Relaxed point defects in PBrZn2 (I-42d)

Each is one defect in a periodic cell, named by the atoms that it adds and removes. Nearby atoms may have rearranged, and its site needn't be the most stable one. Unless it was free, the lattice is the bulk crystal's, which may come from another functional.

One interstitial P atom (Br12P13Zn24, charge +2, atomic moments summing to 0.6 μB), relaxed in r2SCAN:
49
Lattice="2.8542 -8.5627 -5.7529 2.8542 8.5627 -5.7529 8.5627 -2.8542 5.7529" pbc="T T T"
P 5.721 -2.704 -8.68
P 5.725 2.786 -8.61
Zn 4.194 -3.641 -7.279
Zn 4.29 1.731 -7.18
Zn 7.108 -1.778 -7.138
P 2.965 -8.294 -5.761
Br 5.715 -5.593 -5.714
P 2.819 -2.799 -5.676
P 8.527 -2.802 -5.712
Br 11.371 0.016 -5.738
P 2.905 2.79 -5.694
P 8.553 2.844 -5.681
Br 5.74 5.599 -5.692
Br 5.615 -0.007 -5.58
Zn 13.251 -4.223 -4.463
Zn 7.511 -4.203 -4.258
Zn 4.161 -7.039 -4.234
Zn 9.632 -7.026 -4.247
Zn 9.562 -1.465 -4.209
Zn 3.842 -1.406 -4.209
Zn 7.518 1.417 -4.239
Zn 3.803 4.205 -4.165
Br 11.372 2.403 -2.973
Br 11.457 -2.842 -2.927
Br 5.738 -8.523 -2.821
P 8.545 -5.618 -2.831
Br 5.604 -2.805 -2.804
P 8.503 -0.037 -2.803
Br 5.646 2.845 -2.775
P 8.536 5.703 -2.774
P 2.782 0.1 -2.638
Zn 1.74 -2.121 -1.817
Zn 7.137 -6.663 -1.402
Zn 4.304 -4.757 -1.429
Zn 9.952 -4.634 -1.365
Zn 7.019 -1.008 -1.412
Zn 7.057 4.675 -1.382
Zn 9.811 -10.187 -1.335
Zn 9.902 0.874 -1.285
Zn 4.237 1.189 -1.177
Br 8.626 2.917 0.001
Br 8.538 -2.833 0.081
P 5.729 0.076 0.1
Zn 10.45 -7.306 1.338
Zn 6.661 -4.181 1.421
Zn 10.325 -1.487 1.385
Zn 4.788 -1.273 1.638
Br 8.559 0.197 2.899
P 9.189 -2.963 3.7

One interstitial P atom (Br12P13Zn24, charge -2, atomic moments summing to 0.6 μB), relaxed in r2SCAN:
49
Lattice="2.8542 -8.5627 -5.7529 2.8542 8.5627 -5.7529 8.5627 -2.8542 5.7529" pbc="T T T"
Br 8.561 -0.036 -8.653
P 5.525 -2.828 -8.606
Zn 4.594 1.596 -7.44
Zn 7.129 -1.852 -7.329
Zn 4.226 -3.793 -7.015
P 3.258 2.59 -5.931
Br 5.768 -5.651 -5.797
P 8.492 -2.856 -5.841
Br 5.779 -0.091 -5.83
P 2.946 8.435 -5.724
P 2.826 -2.717 -5.614
Br 11.229 0.059 -5.589
Zn 3.955 -7.058 -4.528
Zn 9.446 -1.365 -4.438
Zn 2.844 4.147 -4.393
Zn 7.534 -4.253 -4.303
Zn 13.091 -4.231 -4.299
Zn 3.946 -1.356 -4.213
Zn 7.563 1.532 -4.238
P 2.981 -5.67 -3.038
Br 5.733 -2.875 -2.953
P 8.611 -5.717 -2.926
Br 11.406 -2.805 -2.921
P 8.514 -0.021 -2.899
P 2.886 0.097 -2.851
Br 5.771 2.871 -2.911
Br 11.047 -8.407 -1.909
Zn 4.424 1.134 -1.561
Zn 7.184 -6.73 -1.456
Zn 4.328 -4.596 -1.527
Zn 7.112 4.789 -1.54
Zn 9.943 -4.735 -1.388
Zn 1.562 -1.093 -1.423
Zn 10.072 0.583 -1.381
Zn 7.626 -0.618 -0.867
P 5.683 -5.727 -0.071
Br 8.524 -3.082 -0.053
Br 2.995 -2.828 -0.104
Br 8.486 3.313 -0.113
P 5.692 0.168 0.026
P 9.108 0.311 0.891
Zn 10.434 -1.48 1.339
Zn 4.744 -1.383 1.331
Zn 6.746 -4.338 1.388
Zn 10.297 -7.076 1.464
Zn 6.994 1.429 1.493
P 5.728 -2.829 2.767
Br 8.593 -5.671 2.906
Zn 7.261 -2.081 4.249

One interstitial Zn atom (Br12P12Zn25, charge +2), relaxed in r2SCAN:
49
Lattice="2.8542 -8.5627 -5.7529 2.8542 8.5627 -5.7529 8.5627 -2.8542 5.7529" pbc="T T T"
P 5.782 -2.939 -8.673
Zn 4.313 1.73 -7.251
Zn 7.126 -1.653 -7.197
Zn 4.434 -3.881 -7.037
P 2.878 -2.842 -5.786
P 8.487 -2.845 -5.814
Br 5.687 0.016 -5.799
P 2.897 -8.527 -5.727
Br 5.72 -5.72 -5.748
P 2.914 2.914 -5.747
Zn 9.554 -1.373 -4.464
Zn 4.256 4.278 -4.354
Zn 3.891 -7.059 -4.308
Zn 7.475 -4.216 -4.301
Zn 3.891 -1.472 -4.293
Zn 7.638 1.457 -4.319
Zn 13.346 -4.122 -4.161
Br 5.686 -8.548 -2.886
P 2.839 -5.659 -2.862
P 8.544 -5.647 -2.904
Br 11.468 -2.858 -2.863
Br 5.712 -2.82 -2.882
P 2.837 -0.002 -2.926
P 8.602 -0.028 -2.911
Br 5.749 2.838 -2.897
Zn 10.191 0.995 -1.684
Zn 6.979 4.818 -1.625
Zn 7.142 -6.695 -1.468
Zn 10.022 -4.69 -1.487
Zn 1.388 -0.988 -1.487
Zn 7.163 -1.01 -1.453
Zn 4.237 1.003 -1.473
Zn 4.296 -4.648 -1.449
Zn 9.809 -10.51 -1.234
P 5.698 0.016 -0.061
Br 8.56 -8.555 -0.015
P 5.733 -5.671 -0.024
Br 2.893 -2.816 -0.014
Br 8.586 -2.836 -0.038
Br 8.567 2.85 -0.015
Zn 10.392 -1.556 1.286
Zn 10.416 -7.131 1.393
Zn 6.753 -4.26 1.423
Zn 4.705 -1.356 1.441
Zn 6.601 1.503 1.358
Zn 10.094 1.466 1.371
Br 8.585 -5.678 2.849
P 5.725 -2.818 2.847
Br 8.576 0.063 2.77

One interstitial Zn atom (Br12P12Zn25, charge +1, atomic moments summing to 0.6 μB), relaxed in r2SCAN:
49
Lattice="2.8542 -8.5627 -5.7529 2.8542 8.5627 -5.7529 8.5627 -2.8542 5.7529" pbc="T T T"
P 5.768 -2.883 -8.677
Zn 7.139 -1.698 -7.188
Zn 4.363 1.757 -7.217
Zn 4.407 -3.88 -7.1
P 2.873 -8.543 -5.752
Br 5.736 -5.703 -5.772
P 2.887 -2.841 -5.785
P 8.518 -2.831 -5.789
Br 5.713 0.011 -5.774
P 2.928 2.882 -5.753
Br 11.411 0.002 -5.746
Zn 9.571 -1.387 -4.4
Zn 4.168 4.31 -4.361
Zn 3.904 -7.091 -4.343
Zn 7.533 -4.235 -4.304
Zn 3.899 -1.458 -4.3
Zn 7.604 1.456 -4.329
Zn 13.294 -4.152 -4.223
Br 5.708 -8.53 -2.892
P 2.865 -5.68 -2.899
P 8.572 -5.68 -2.897
Br 11.46 -2.859 -2.865
Br 5.724 -2.834 -2.885
P 2.855 0.005 -2.912
P 8.594 0.001 -2.898
Br 5.724 2.852 -2.932
Zn 10.16 0.999 -1.615
Zn 7.157 -6.722 -1.461
Zn 4.308 -4.67 -1.471
Zn 10.028 -4.682 -1.483
Zn 1.399 -0.995 -1.483
Zn 7.163 -1.007 -1.453
Zn 4.276 1.035 -1.481
Zn 7.049 4.758 -1.532
Zn 9.911 -10.433 -1.379
Br 8.449 3.017 -0.149
P 5.741 -5.68 -0.028
Br 2.89 -2.832 -0.039
Br 8.585 -2.826 -0.029
P 5.723 0.039 -0.049
Zn 10.381 -1.511 1.336
Zn 10.412 -7.139 1.385
Zn 6.725 -4.243 1.424
Zn 4.704 -1.353 1.422
Zn 9.967 1.449 1.38
Zn 6.707 1.5 1.366
Br 8.582 -5.686 2.848
P 5.681 -2.816 2.84
Br 8.473 -0.111 2.988

Br in place of one P atom (Br13P11Zn24, charge +2), relaxed in r2SCAN:
48
Lattice="2.8542 -8.5627 -5.7529 2.8542 8.5627 -5.7529 8.5627 -2.8542 5.7529" pbc="T T T"
P 5.738 -2.838 -8.651
P 5.675 2.819 -8.635
Zn 4.325 -3.825 -7.162
Zn 7.069 -1.771 -7.15
Zn 4.31 1.779 -7.142
P 8.521 -2.845 -5.778
Br 5.662 5.695 -5.754
Br 5.697 -5.753 -5.743
P 2.892 -2.811 -5.735
Br 5.711 0.01 -5.737
P 2.855 2.818 -5.744
P 8.546 2.873 -5.748
Zn 9.529 -1.416 -4.351
Zn 7.524 -4.219 -4.266
Zn 3.896 -1.377 -4.288
Zn 7.527 1.451 -4.3
Zn 3.87 4.229 -4.295
Zn 4.227 -6.995 -4.122
Zn 12.861 -4.457 -4.108
Br 5.723 -8.589 -2.916
P 8.562 -5.68 -2.876
Br 5.685 -2.852 -2.871
Br 11.4 -2.837 -2.919
P 2.83 0.043 -2.854
P 8.561 0.012 -2.892
Br 11.416 2.827 -2.854
Br 5.691 2.86 -2.863
P 8.565 5.663 -2.876
Zn 9.807 -10.029 -1.666
Zn 1.593 -1.396 -1.646
Zn 4.299 -4.695 -1.489
Zn 7.147 -1.048 -1.472
Zn 7.077 4.689 -1.463
Zn 7.132 -6.668 -1.434
Zn 9.973 -4.704 -1.398
Zn 4.318 1.013 -1.447
Zn 10.004 0.961 -1.442
Br 8.604 -8.567 -0.011
Br 8.565 -2.871 -0.001
P 5.743 -0.014 -0.018
Br 8.56 2.883 -0.006
Zn 10.46 -7.155 1.393
Zn 6.771 -4.237 1.375
Zn 4.738 -1.465 1.397
Zn 10.342 -1.477 1.395
Zn 6.679 1.45 1.426
Br 8.576 0.017 2.917
Br 8.556 -2.859 5.739

Br in place of one Zn atom (Br13P12Zn23, charge +1), relaxed in r2SCAN:
48
Lattice="2.8542 -8.5627 -5.7529 2.8542 8.5627 -5.7529 8.5627 -2.8542 5.7529" pbc="T T T"
P 5.748 -2.787 -8.655
P 5.361 2.857 -8.554
Br 8.856 -0.219 -8.466
Zn 7.232 -1.845 -7.214
Zn 4.419 -3.851 -7.14
Zn 4.176 1.579 -7.031
Br 6.018 -5.531 -5.973
P 13.952 -2.824 -5.789
P 2.919 -2.874 -5.72
P 8.646 -2.832 -5.739
Br 5.68 -0.024 -5.728
P 2.844 2.862 -5.712
Br 3.678 -7.088 -4.294
Zn 7.628 -4.293 -4.343
Zn 13.077 -4.325 -4.257
Zn 9.603 -1.36 -4.333
Zn 7.513 1.463 -4.333
Zn 3.913 4.299 -4.307
Zn 3.828 -1.453 -4.201
P 8.578 -5.725 -2.868
Br 5.671 -2.916 -2.892
P 8.568 0.042 -2.898
Br 5.761 2.88 -2.933
Br 11.386 -2.887 -2.82
P 2.837 0.043 -2.803
Zn 9.911 -10.175 -1.599
Zn 7.102 -6.79 -1.513
Zn 4.266 -4.703 -1.542
Zn 7.175 -1.034 -1.463
Zn 7.173 4.702 -1.46
Zn 9.999 -4.761 -1.396
Zn 9.984 1.011 -1.416
Zn 4.33 1.092 -1.432
Zn 1.413 -0.946 -1.342
P 5.675 -5.737 -0.092
Br 2.81 -2.896 -0.091
Br 8.604 -8.526 -0.002
Br 8.598 -2.873 -0.017
P 5.739 -0.027 -0.032
Br 8.579 2.842 0.016
Zn 6.775 -4.294 1.29
Zn 10.256 -7.046 1.406
Zn 4.768 -1.447 1.445
Zn 6.708 1.403 1.434
Zn 10.37 -1.426 1.476
P 5.786 -2.945 2.82
Br 8.567 -5.65 2.921
Br 8.576 0.022 2.92

Br in place of one Zn atom (Br13P12Zn23, charge -1), loosely relaxed in r2SCAN:
48
Lattice="2.8542 -8.5627 -5.7529 2.8542 8.5627 -5.7529 8.5627 -2.8542 5.7529" pbc="T T T"
P 5.727 -2.805 -8.572
Br 8.73 -0.081 -8.512
P 5.522 3.21 -8.363
Zn 7.247 -1.78 -7.223
Zn 4.39 -3.929 -7.11
Zn 4.204 1.97 -7.033
Br 5.907 -5.631 -5.863
P 2.912 -2.844 -5.766
Br 5.723 0.069 -5.786
P 8.627 -2.814 -5.727
Br 5.673 5.75 -5.667
Zn 13.272 -4.402 -4.397
Zn 7.615 -4.329 -4.373
Zn 3.954 -1.39 -4.368
Zn 7.562 1.423 -4.352
Br 3.179 -7.094 -4.273
Zn 9.715 -1.396 -4.315
Zn 3.849 4.303 -4.259
P 8.608 -5.717 -2.869
Br 5.753 -2.86 -2.893
P 2.926 -0.002 -2.902
P 8.567 -0.014 -2.901
Br 5.736 2.844 -2.939
Br 11.315 2.849 -2.939
Br 11.448 -2.816 -2.838
Zn 7.208 -6.843 -1.46
Zn 10.093 -4.672 -1.5
Zn 1.536 -1.114 -1.515
Zn 7.127 -1.051 -1.476
Zn 7.126 4.705 -1.468
Zn 4.371 -4.635 -1.375
Zn 9.921 1.025 -1.41
Zn 4.292 1.086 -1.435
P 11.323 5.427 -0.249
Br 8.647 -8.574 0.019
P 5.794 -5.759 -0.044
Br 8.58 -2.878 0.001
P 5.713 -0.018 -0.027
Br 8.47 2.797 -0.007
P 11.273 0.038 0.126
Zn 6.762 -4.317 1.403
Zn 4.602 -1.38 1.42
Zn 6.722 1.388 1.44
Zn 10.342 -6.983 1.478
Zn 10.286 -1.451 1.527
P 5.627 -2.897 2.746
Br 8.544 -0.052 2.957
Zn 7.096 -1.977 4.171

P in place of one Br atom (Br11P13Zn24, charge -2), relaxed in r2SCAN:
48
Lattice="2.8542 -8.5627 -5.7529 2.8542 8.5627 -5.7529 8.5627 -2.8542 5.7529" pbc="T T T"
P 5.705 -0.002 -11.486
P 5.74 -2.826 -8.582
P 5.665 2.851 -8.58
Zn 4.237 -3.793 -7.189
Zn 6.829 -1.629 -6.902
Zn 4.592 1.636 -6.9
P 8.49 -2.84 -5.807
P 2.925 2.845 -5.796
Br 5.683 -5.726 -5.743
P 2.864 -2.776 -5.695
P 5.707 -0.001 -5.744
P 8.57 2.776 -5.704
Zn 4.089 -1.131 -4.579
Zn 7.349 1.118 -4.597
Zn 3.867 -7.123 -4.271
Zn 7.552 -4.264 -4.308
Zn 13.233 -4.287 -4.271
Zn 9.53 -1.511 -4.288
Zn 3.818 4.256 -4.259
Br 5.757 -8.527 -2.935
P 8.572 -5.723 -2.889
Br 11.375 -2.905 -2.917
P 2.862 -0.049 -2.909
P 8.566 0.037 -2.933
Br 11.409 2.867 -2.856
Br 5.761 -2.912 -2.824
Br 5.67 2.885 -2.834
Zn 7.124 -6.734 -1.456
Zn 4.382 -4.762 -1.486
Zn 10.019 -4.705 -1.464
Zn 7.168 -1.036 -1.497
Zn 4.284 1.024 -1.491
Zn 10.05 0.953 -1.5
Zn 7.045 4.701 -1.498
Zn 1.439 -1.013 -1.428
Br 8.59 -8.59 -0.004
Br 8.55 -2.858 0.016
Br 2.863 -2.84 0.019
P 5.731 -0.004 -0.045
Br 8.557 2.837 -0.004
Zn 6.708 -4.312 1.447
Zn 4.662 -1.411 1.408
Zn 10.463 -1.394 1.446
Zn 6.749 1.434 1.397
Zn 10.457 -7.094 1.479
P 5.693 -2.844 2.866
Br 8.55 -0.001 2.878
Zn 7.109 -1.831 4.341

P in place of one Br atom (Br11P13Zn24, charge -1, atomic moments summing to 0.6 μB), relaxed in r2SCAN:
48
Lattice="2.8542 -8.5627 -5.7529 2.8542 8.5627 -5.7529 8.5627 -2.8542 5.7529" pbc="T T T"
P 5.687 -2.835 -8.61
P 5.682 2.86 -8.587
Zn 4.22 -3.855 -7.202
Zn 6.8 -1.647 -6.973
Zn 4.633 1.626 -6.949
P 8.461 -2.798 -5.781
P 2.965 2.822 -5.761
P 2.871 -8.562 -5.743
Br 5.687 -5.717 -5.75
P 2.862 -2.811 -5.705
P 5.698 -0.011 -5.679
P 8.574 2.788 -5.703
Br 5.719 5.715 -5.719
Zn 7.376 1.149 -4.576
Zn 4.071 -1.205 -4.547
Zn 3.876 -7.122 -4.278
Zn 7.523 -4.254 -4.297
Zn 13.205 -4.287 -4.326
Zn 9.574 -1.486 -4.283
Zn 3.901 4.266 -4.258
Br 5.731 -8.526 -2.914
P 8.576 -5.713 -2.895
Br 11.381 -2.893 -2.925
P 2.861 -0.049 -2.914
P 8.577 0.029 -2.911
Br 5.749 -2.906 -2.822
Br 5.671 2.903 -2.835
Br 11.411 2.854 -2.843
Zn 7.128 -6.727 -1.46
Zn 4.38 -4.746 -1.477
Zn 10.018 -4.7 -1.457
Zn 7.164 -1.04 -1.481
Zn 4.268 1.025 -1.481
Zn 10.089 0.955 -1.499
Zn 7.013 4.738 -1.512
Zn 1.453 -1.033 -1.426
Br 8.592 -8.587 0.002
Br 8.557 -2.854 0.015
P 5.723 0.005 -0.044
Br 8.564 2.841 -0.029
Zn 4.663 -1.391 1.42
Zn 10.424 -1.409 1.446
Zn 6.749 1.44 1.393
Zn 10.411 -7.113 1.468
Zn 6.7 -4.3 1.458
P 5.688 -2.827 2.876
Br 8.569 -0.012 2.854
Zn 7.117 -1.834 4.347

P in place of one Zn atom (Br12P13Zn23, charge +3), loosely relaxed in r2SCAN:
48
Lattice="2.8542 -8.5627 -5.7529 2.8542 8.5627 -5.7529 8.5627 -2.8542 5.7529" pbc="T T T"
P 5.667 0.121 -11.39
Br 8.179 0.17 -8.798
P 5.696 -2.906 -8.692
P 5.654 2.716 -8.745
Zn 4.077 -3.801 -7.4
Zn 4.281 1.568 -7.188
Zn 6.901 -1.963 -7.042
P 8.558 -2.839 -5.799
P 2.968 2.847 -5.834
P 2.868 -2.872 -5.74
Br 5.672 -0.056 -5.721
P 8.502 2.89 -5.739
Br 5.335 -5.938 -5.512
Zn 9.52 -1.363 -4.378
P 3.869 -7.157 -4.3
Zn 3.833 -1.463 -4.256
Zn 7.51 1.46 -4.278
Zn 3.95 4.244 -4.343
Zn 13.104 -4.257 -4.19
Zn 7.675 -4.048 -4.109
P 8.606 -5.676 -2.874
Br 5.683 -2.883 -2.852
Br 11.392 -2.865 -2.872
P 2.805 0.021 -2.87
P 8.587 0.038 -2.884
Br 5.718 2.854 -2.85
P 8.654 5.675 -2.795
Zn 4.341 -4.686 -1.565
Zn 4.47 0.85 -1.63
Zn 10.017 -10.161 -1.485
Zn 10.115 1.016 -1.529
Zn 7.283 -0.996 -1.35
Zn 7.152 4.641 -1.424
Zn 7.211 -6.517 -1.342
Zn 9.956 -4.664 -1.347
Zn 1.52 -1.017 -1.312
Br 8.538 -8.547 -0.046
Br 2.889 -2.864 -0.047
Br 8.59 -2.851 0.022
P 5.771 0.023 0.002
Br 8.624 2.913 0.019
Zn 10.287 -7.188 1.299
Zn 4.933 -1.603 1.31
Zn 10.465 -1.422 1.351
Zn 6.773 1.507 1.393
Zn 6.781 -4.292 1.451
Br 8.557 0.003 2.838
Br 8.663 -5.701 2.916

P in place of one Zn atom (Br12P13Zn23, charge +1), relaxed in r2SCAN:
48
Lattice="2.8542 -8.5627 -5.7529 2.8542 8.5627 -5.7529 8.5627 -2.8542 5.7529" pbc="T T T"
P 5.647 0.19 -11.354
P 5.627 2.658 -8.774
P 5.713 -2.791 -8.713
Br 8.73 -0.232 -8.403
Zn 4.289 -3.801 -7.257
Zn 7.142 -1.904 -7.184
Zn 4.218 1.613 -7.199
Br 5.882 -5.477 -6.036
Br 5.672 -0.031 -5.757
P 8.519 2.848 -5.792
P 2.91 2.865 -5.807
P 2.869 -2.859 -5.74
P 8.587 -2.889 -5.742
Br 11.414 -0.005 -5.726
Zn 3.918 4.331 -4.378
P 3.993 -7.121 -4.329
Zn 7.546 -4.304 -4.314
Zn 9.479 -1.402 -4.316
Zn 7.477 1.458 -4.322
Zn 13.089 -4.195 -4.224
Zn 3.814 -1.454 -4.225
P 8.524 -5.735 -2.853
Br 5.66 -2.904 -2.888
P 8.518 0.04 -2.874
Br 5.738 2.899 -2.904
Br 11.345 -2.892 -2.848
P 2.823 0.044 -2.828
Zn 4.303 -4.787 -1.611
Zn 9.957 -10.2 -1.455
Zn 7.065 -6.79 -1.473
Zn 10.025 1.03 -1.49
Zn 7.124 -1.006 -1.414
Zn 4.305 1.096 -1.449
Zn 7.196 4.673 -1.412
Zn 9.883 -4.739 -1.339
Zn 1.47 -0.912 -1.265
Br 2.851 -2.863 -0.06
Br 8.562 -2.849 0.005
P 5.686 0.012 0.013
Br 8.624 2.882 0.029
Zn 10.309 -7.179 1.334
Zn 6.769 -4.305 1.382
Zn 10.439 -1.408 1.409
Zn 4.765 -1.455 1.49
Zn 6.722 1.425 1.459
Br 8.629 -5.722 2.903
P 5.817 -2.909 2.908
Br 8.559 0.02 2.892

P in place of one Zn atom (Br12P13Zn23, charge +2, atomic moments summing to 0.6 μB), loosely relaxed in r2SCAN:
48
Lattice="2.8542 -8.5627 -5.7529 2.8542 8.5627 -5.7529 8.5627 -2.8542 5.7529" pbc="T T T"
P 5.736 -2.859 -8.685
Br 8.712 -0.181 -8.444
Zn 4.24 -3.817 -7.257
Zn 7.15 -1.889 -7.198
Zn 4.293 1.579 -7.211
Br 5.698 -0.047 -5.774
P 2.97 2.853 -5.848
P 8.514 2.853 -5.779
Br 5.536 -5.687 -5.723
P 8.537 -2.945 -5.748
Br 11.408 -0.014 -5.736
Zn 3.945 4.295 -4.383
P 3.869 -7.122 -4.349
Zn 9.437 -1.461 -4.305
Zn 7.471 1.458 -4.315
Zn 7.472 -4.274 -4.24
Zn 13.149 -4.22 -4.194
Zn 3.813 -1.438 -4.243
P 2.8 -5.818 -3.045
Br 5.652 -2.871 -2.87
Br 11.396 -2.877 -2.876
P 8.542 0.044 -2.886
Br 5.71 2.865 -2.862
P 8.528 -5.71 -2.845
P 2.822 0.064 -2.849
P 8.653 5.653 -2.818
Zn 4.349 -4.723 -1.601
Zn 9.969 -10.133 -1.522
Zn 4.388 0.98 -1.498
Zn 10.086 1.011 -1.528
Zn 7.088 -6.762 -1.45
Zn 9.882 -4.684 -1.351
Zn 7.191 -0.968 -1.371
Zn 7.201 4.637 -1.376
Zn 1.499 -0.997 -1.334
Br 2.853 -2.842 -0.063
P 11.415 -5.682 -0.001
Br 8.569 -2.825 0.011
Br 8.66 2.893 0.034
P 11.368 -11.239 0.066
P 5.726 0.015 0.051
Zn 10.255 -7.139 1.286
Zn 10.467 -1.413 1.348
Zn 6.748 -4.279 1.385
Zn 6.745 1.497 1.439
Zn 4.761 -1.433 1.524
Br 8.627 -5.701 2.897
Br 8.566 0.047 2.865

Zn in place of one P atom (Br12P11Zn25, charge +1), relaxed in r2SCAN:
48
Lattice="2.8542 -8.5627 -5.7529 2.8542 8.5627 -5.7529 8.5627 -2.8542 5.7529" pbc="T T T"
Zn 4.857 -1.08 -9.408
Zn 6.509 0.991 -9.412
Br 8.59 -0.079 -8.581
P 5.658 2.89 -8.597
P 5.776 -2.92 -8.547
Zn 4.389 -3.917 -7.053
Zn 7.177 -1.909 -7.082
Zn 4.234 1.926 -7.118
Br 11.477 -0.095 -5.779
P 8.52 2.79 -5.818
Br 5.682 -5.763 -5.722
P 2.861 -2.884 -5.741
P 8.645 -2.881 -5.684
Zn 14.21 -2.883 -5.75
Br 5.68 -0.009 -5.744
Zn 9.606 -1.317 -4.357
Zn 3.999 4.376 -4.363
Zn 7.535 -4.292 -4.29
Zn 3.882 -1.469 -4.296
Zn 7.47 1.441 -4.311
P 8.486 5.65 -2.972
P 8.564 -5.732 -2.87
Br 5.701 -2.86 -2.877
P 8.561 0.046 -2.885
P 2.896 0.061 -2.928
Br 5.696 2.876 -2.875
Br 11.392 -2.818 -2.743
Zn 4.283 -4.638 -1.457
Zn 7.134 -1.013 -1.481
Zn 7.175 -6.779 -1.419
Zn 9.979 -4.73 -1.413
Zn 4.211 1.107 -1.377
Zn 9.886 1.121 -1.391
Zn 7.193 4.627 -1.384
Br 8.568 -2.86 -0.005
Br 2.811 -2.795 -0.049
P 5.707 0.017 -0.049
P 11.39 0.153 0.006
Br 8.626 2.944 0.004
Zn 10.37 -7.274 1.298
Zn 6.678 -4.32 1.327
Zn 4.671 -1.501 1.278
Zn 10.46 -1.378 1.358
Zn 6.709 1.456 1.385
Br 8.535 -5.722 2.766
Br 8.595 0.027 2.815
Zn 9.582 -3.659 3.679
Zn 7.47 -2.005 3.675

Zn in place of one P atom (Br12P11Zn25, charge +3), relaxed in r2SCAN:
48
Lattice="2.8542 -8.5627 -5.7529 2.8542 8.5627 -5.7529 8.5627 -2.8542 5.7529" pbc="T T T"
P 5.672 -2.703 -8.807
P 5.627 2.697 -8.742
Zn 4.162 -3.703 -7.4
Zn 6.987 -1.833 -7.18
Zn 4.291 1.7 -7.087
Br 5.75 -5.709 -5.754
P 8.488 -2.833 -5.82
Br 5.689 -0.001 -5.762
P 8.479 2.854 -5.791
Br 5.646 5.616 -5.85
P 2.899 -2.808 -5.748
Zn 13.595 -1.837 -4.673
Zn 9.409 -1.35 -4.397
Zn 3.796 4.271 -4.356
Zn 12.837 -4.295 -4.333
Zn 7.564 -4.206 -4.28
Zn 3.896 -1.343 -4.319
Zn 7.438 1.541 -4.249
Zn 4.721 -6.713 -3.836
Br 5.803 -8.618 -2.858
P 8.564 -5.666 -2.865
Br 5.637 -2.883 -2.87
Br 11.299 -2.813 -2.89
P 8.466 0.041 -2.902
P 2.806 0.055 -2.855
Br 11.441 2.708 -2.923
Br 5.609 2.888 -2.87
P 8.648 5.607 -2.766
Zn 1.765 -1.658 -1.9
Zn 4.248 -4.648 -1.504
Zn 9.97 0.901 -1.466
Zn 7.043 4.644 -1.469
Zn 7.176 -6.661 -1.388
Zn 7.133 -1.064 -1.443
Zn 4.255 0.958 -1.367
Zn 9.99 -10.43 -1.295
Zn 9.922 -4.689 -1.344
Br 8.513 -8.521 -0.017
Br 8.524 -2.869 0.023
P 11.381 -0.061 -0.001
P 5.765 0.004 0.016
Br 8.539 2.882 -0.041
Zn 10.394 -7.175 1.3
Zn 6.664 -4.217 1.319
Zn 10.268 -1.454 1.422
Zn 6.728 1.447 1.476
Zn 4.978 -1.38 1.588
Br 8.551 -0.06 3.015

Zn in place of one P atom (Br12P11Zn25, charge +5), relaxed in r2SCAN:
48
Lattice="2.8542 -8.5627 -5.7529 2.8542 8.5627 -5.7529 8.5627 -2.8542 5.7529" pbc="T T T"
P 5.718 -2.829 -8.724
Br 8.638 -0.09 -8.64
P 5.774 2.781 -8.572
Zn 4.376 -3.84 -7.176
Zn 7.001 -1.744 -7.217
Zn 4.657 1.877 -6.723
P 8.411 -2.917 -5.902
Br 5.716 -5.767 -5.765
P 8.527 2.843 -5.786
Br 5.639 5.665 -5.77
P 2.99 -2.768 -5.747
Br 5.799 -0.021 -5.67
P 2.866 2.768 -5.746
Zn 9.197 -1.424 -4.474
Zn 7.521 -4.238 -4.293
Zn 3.902 -1.275 -4.297
Zn 2.098 -4.105 -4.207
Zn 7.51 1.549 -4.219
Zn 3.824 4.127 -4.224
Zn 12.555 -4.911 -4.12
Zn 4.636 -6.806 -3.89
Zn 12.55 -1.079 -3.801
Br 11.285 -2.968 -3.177
P 8.592 -5.696 -2.919
Br 5.665 -2.855 -2.888
P 8.575 0.034 -2.922
Br 11.492 2.719 -2.919
Br 5.676 2.839 -2.872
P 8.622 5.552 -2.887
P 2.802 0.097 -2.84
Zn 1.793 -1.615 -1.871
Zn 7.049 -6.594 -1.567
Zn 7.169 -1.01 -1.487
Zn 10.113 0.878 -1.53
Zn 7.067 4.668 -1.498
Zn 4.324 0.955 -1.416
Zn 4.385 -4.398 -1.338
Zn 9.831 -4.87 -1.23
Br 8.464 2.737 -0.184
Br 8.737 -8.643 -0.062
Br 8.572 -2.901 -0.041
P 5.731 -0.091 -0.012
Zn 6.801 -4.229 1.257
Zn 10.3 -1.551 1.326
Zn 4.787 -1.598 1.364
Zn 6.672 1.409 1.378
Br 8.627 0.07 2.827
Zn 6.867 -1.285 3.706

Zn in place of one P atom (Br12P11Zn25, charge -1), relaxed in r2SCAN:
48
Lattice="2.8542 -8.5627 -5.7529 2.8542 8.5627 -5.7529 8.5627 -2.8542 5.7529" pbc="T T T"
P 5.815 -2.646 -8.743
P 5.68 2.829 -8.536
Br 8.742 -0.07 -8.398
Zn 4.265 -3.574 -7.357
Zn 7.247 -1.94 -7.152
Zn 4.191 1.823 -7.136
Zn 3.365 -7.784 -6.054
Br 5.723 -5.511 -5.904
P 8.546 2.763 -5.754
P 8.629 -2.875 -5.654
Br 11.413 -0.058 -5.697
Br 5.839 5.562 -5.656
Br 5.595 -0.006 -5.638
Zn 3.164 7.205 -4.889
Zn 7.474 -4.326 -4.336
Zn 7.444 1.389 -4.303
Zn 9.617 -1.453 -4.176
Zn 3.676 -1.422 -4.182
Zn 3.906 4.215 -4.192
Zn 3.861 -7.491 -3.787
Br 11.307 2.631 -3.061
P 8.514 -5.693 -2.859
Br 5.599 -2.84 -2.863
P 8.567 5.679 -2.888
Br 11.368 -2.805 -2.779
P 8.485 -0.009 -2.836
Br 5.653 2.795 -2.847
P 2.5 -0.073 -2.732
Zn 9.949 -4.599 -1.464
Zn 0.848 -1.325 -1.523
Zn 6.983 -0.989 -1.461
Zn 4.276 -4.704 -1.387
Zn 3.999 0.972 -1.358
Zn 7.233 -6.794 -1.335
Zn 9.862 1.003 -1.332
Zn 7.219 4.674 -1.347
Br 8.518 2.87 -0.067
P 11.377 -5.678 -0.021
Br 8.452 -2.85 0.005
P 5.579 0.05 -0.006
P 11.368 0.018 0.074
Zn 10.496 -7.362 1.261
Zn 6.677 1.546 1.332
Zn 6.659 -4.363 1.439
Zn 4.707 -1.51 1.384
Zn 10.316 -1.443 1.459
Br 8.56 0.303 2.614
Zn 7.407 -1.804 3.906
